Relaxed surfaces of KCdP3 (P212121)

Miller indices refer to the conventional cell with roughly a = 6.5 Å, b = 7.7 Å, c = 10.3 Å. A slab's termination, or an adsorbate's site, needn't be the most stable one. Unless it was free, the lattice is the bulk crystal's, which may come from another functional.

A (001) slab (4 Cd, 4 K and 12 P atoms), relaxed in r2SCAN:
20
Lattice="6.2263 0 0 0 7.5229 0 0 0 24.3378" pbc="T T F"
K 1.173 1.965 7.546
P 4.317 2.276 8.129
P 4.155 0.26 8.531
P 2.422 6.572 8.557
Cd 3.293 4.326 9.381
Cd 0.111 6.976 9.805
P 1.137 3.407 10.705
P 5.601 4.727 10.852
P 1.049 1.343 11.319
K 4.117 1.997 11.701
K 2.109 5.758 12.637
P 5.177 5.104 13.019
P 0.625 0.966 13.485
P 5.089 7.169 13.633
Cd 6.115 3.215 14.532
Cd 2.933 0.565 14.957
P 3.804 2.811 15.781
P 2.072 4.022 15.807
P 1.909 6.037 16.209
K 5.054 5.726 16.792

A (101) slab (8 Cd, 8 K and 24 P atoms), relaxed in r2SCAN with the first 16 atoms held:
40
Lattice="7.5229 0 0 0 12.0015 0 0 0 25.1196" pbc="T T F"
P 1.36 2.049 10.429
Cd 3.226 5.364 11.002
P 0.961 4.138 11.147
K 5.627 7.663 11.248
Cd 4.297 11.259 11.177
P 2.402 9.478 11.296
P 0.3 9.871 11.598
K 5.657 2.93 12.017
K 1.895 0.537 13.103
P 4.062 5.597 13.522
P 6.163 5.99 13.824
Cd 0.536 4.209 13.943
K 1.866 7.805 13.872
P 4.722 11.33 13.972
Cd 6.987 10.104 14.117
P 5.121 1.417 14.691
K 2.875 5.383 7.435
P 4.013 8.673 8.09
P 6.113 9.201 8.372
K 2.027 11.165 8.427
P 4.633 2.565 8.719
Cd 0.35 7.519 9.138
Cd 6.782 1.28 9.187
P 5.193 4.668 9.335
P 7.342 4.998 9.436
P 2.831 7.866 9.796
P 6.545 10.742 9.974
P 3.465 1.625 10.355
P 7.226 1.841 14.764
P 2.783 4.726 15.146
P 6.593 7.602 15.324
P 3.58 10.47 15.684
P 1.432 10.799 15.784
Cd 3.021 2.187 15.933
Cd 4.112 7.949 15.982
P 0.871 0.902 16.401
K 5.789 4.302 16.692
P 2.351 6.266 16.748
P 0.251 6.795 17.03
K 6.636 10.085 17.684

A (102) slab (12 Cd, 12 K and 36 P atoms), relaxed in r2SCAN with the first 22 atoms held:
60
Lattice="7.5229 0 0 0 16.135 0 0 0 27.2018" pbc="T T F"
K 5.657 15.129 11.503
K 1.895 12.511 11.739
Cd 6.987 9.879 11.894
P 6.562 7.102 12.224
P 4.722 11.084 12.161
K 5.627 3.716 12.339
P 2.402 5.413 12.983
P 3.461 9.661 13.328
P 0.3 5.685 13.398
Cd 4.297 7.134 13.458
P 5.121 12.819 13.529
P 1.36 10.016 13.673
Cd 0.536 15.701 13.744
P 4.062 1.015 13.804
P 7.223 13.174 13.874
P 6.163 1.286 14.219
K 1.866 2.984 14.863
P 0.961 11.751 15.041
P 2.801 15.733 14.978
Cd 3.226 12.956 15.308
K 5.657 10.323 15.463
K 1.895 7.706 15.698
K 2.296 1.475 7.769
P 6.469 11.8 8.186
Cd 6.915 14.305 8.288
P 4.811 15.755 8.272
K 5.016 8.616 8.493
P 2.231 10.319 9.17
Cd 4.119 12.063 9.195
P 0.185 10.488 9.312
P 5.178 1.518 9.421
P 3.524 14.509 9.575
P 1.427 14.927 9.599
P 7.307 1.84 9.73
P 4.086 5.725 9.707
P 6.157 6.111 10.222
Cd 0.409 4.27 10.272
K 1.846 7.701 10.828
P 0.99 0.458 11.012
P 2.867 4.405 11.019
Cd 3.305 1.615 11.292
Cd 7.066 5.084 15.91
P 6.628 2.295 16.183
P 4.751 6.242 16.19
K 5.608 15.134 16.374
Cd 4.171 2.43 16.93
P 2.396 0.588 16.98
P 0.325 0.975 17.495
P 3.546 4.859 17.472
P 5.189 7.908 17.603
P 7.285 8.326 17.627
P 1.417 5.182 17.781
P 3.947 12.346 17.89
Cd 0.357 10.771 18.006
P 5.992 12.516 18.032
K 1.254 14.218 18.709
P 1.05 7.08 18.93
Cd 3.153 8.529 18.914
P 2.708 11.034 19.016
K 6.058 5.225 19.432

A (111) slab (12 Cd, 12 K and 36 P atoms), relaxed in r2SCAN with the first 22 atoms held:
60
Lattice="9.7653 0 0 3.9699 11.3259 0 0 0 28.1834" pbc="T T F"
P 6.318 6.609 11.713
K 6.541 0.106 12.125
K 5.027 9.781 12.156
K 3.065 5.453 12.8
P 11.663 8.688 13.107
P 6.124 3.448 13.367
P 3.288 0.013 13.71
P 6.116 5.664 13.724
P 9.518 8.433 13.665
P 9.853 2.68 13.857
P 7.708 2.416 14.411
P 3.482 8.549 14.568
P 10.46 4.681 14.674
P 8.912 10.343 14.677
Cd 8.345 6.182 14.913
Cd 1.348 0.94 15.284
Cd 7.056 0.163 15.675
Cd 4.288 6.38 15.76
K 4.579 2.387 15.86
P 13.255 10.244 16.04
P 2.348 4.578 16.058
K 6.541 9.4 16.47
K 10.199 2.137 7.735
K 10.194 10.573 8.162
K 6.946 7.495 8.312
P 5.853 10.662 8.715
P 10.158 5.518 9.124
P 3.706 10.513 9.247
P 7.318 1.97 9.372
P 10.069 7.618 9.465
P 1.998 4.251 9.646
P 4.076 4.781 9.707
P 7.494 10.617 10.148
P 8.921 0.977 10.385
P 4.64 6.806 10.362
Cd 12.275 8.339 10.518
Cd 5.399 2.886 10.89
Cd 1.258 2.11 11.402
Cd 8.24 8.425 11.408
K 8.499 4.362 11.479
P 3.526 0.938 11.689
K 10.858 7.582 16.634
K 8.999 3.48 17.223
P 7.638 6.597 17.49
P 2.104 1.45 17.765
P 5.517 6.551 18.039
P 2.236 3.669 18.073
P 13.033 9.52 18.132
P 5.734 0.562 18.185
Cd 4.659 4.204 18.727
P 6.557 2.446 18.898
P 3.632 0.528 18.986
P 9.09 6.475 19.119
P 4.804 8.384 19.151
Cd 10.695 9.743 19.298
Cd 7.157 9.368 19.617
K 0.243 0.578 20.306
Cd 8.096 4.639 20.417
P 9.154 8.185 20.519
P 7.234 2.403 20.929

A (111) slab (12 Cd, 12 K and 36 P atoms), relaxed in r2SCAN with the first 22 atoms held:
60
Lattice="9.7653 0 0 3.9699 11.3259 0 0 0 28.1834" pbc="T T F"
P 6.318 6.609 11.713
K 6.541 0.106 12.125
K 5.027 9.781 12.156
K 3.065 5.453 12.8
P 11.663 8.688 13.107
P 6.124 3.448 13.367
P 3.288 0.013 13.71
P 6.116 5.664 13.724
P 9.518 8.433 13.665
P 9.853 2.68 13.857
P 7.708 2.416 14.411
P 3.482 8.549 14.568
P 10.46 4.681 14.674
P 8.912 10.343 14.677
Cd 8.345 6.182 14.913
Cd 1.348 0.94 15.284
Cd 7.056 0.163 15.675
Cd 4.288 6.38 15.76
K 4.579 2.387 15.86
P 13.255 10.244 16.04
P 2.348 4.578 16.058
K 6.541 9.4 16.47
K 10.192 2.157 7.734
K 10.19 10.578 8.158
K 6.94 7.527 8.309
P 5.85 10.69 8.719
P 10.161 5.521 9.121
P 3.703 10.512 9.248
P 7.311 1.972 9.372
P 10.067 7.621 9.461
P 1.999 4.254 9.65
P 4.078 4.779 9.709
P 7.493 10.615 10.148
P 8.916 0.979 10.379
P 4.642 6.804 10.36
Cd 12.276 8.339 10.514
Cd 5.395 2.885 10.893
Cd 1.256 2.107 11.397
Cd 8.24 8.423 11.407
K 8.498 4.365 11.476
P 3.524 0.935 11.69
K 10.856 7.582 16.63
K 8.989 3.463 17.223
P 7.639 6.602 17.494
P 2.113 1.448 17.753
P 5.517 6.548 18.043
P 2.231 3.668 18.073
P 13.034 9.513 18.128
P 5.748 0.566 18.184
Cd 4.646 4.212 18.744
P 6.535 2.454 18.929
P 3.638 0.518 18.966
P 9.097 6.477 19.117
P 4.808 8.381 19.151
Cd 10.704 9.746 19.298
Cd 7.168 9.353 19.607
K 0.313 0.525 20.312
Cd 8.15 4.617 20.411
P 9.168 8.185 20.521
P 7.33 2.363 20.91
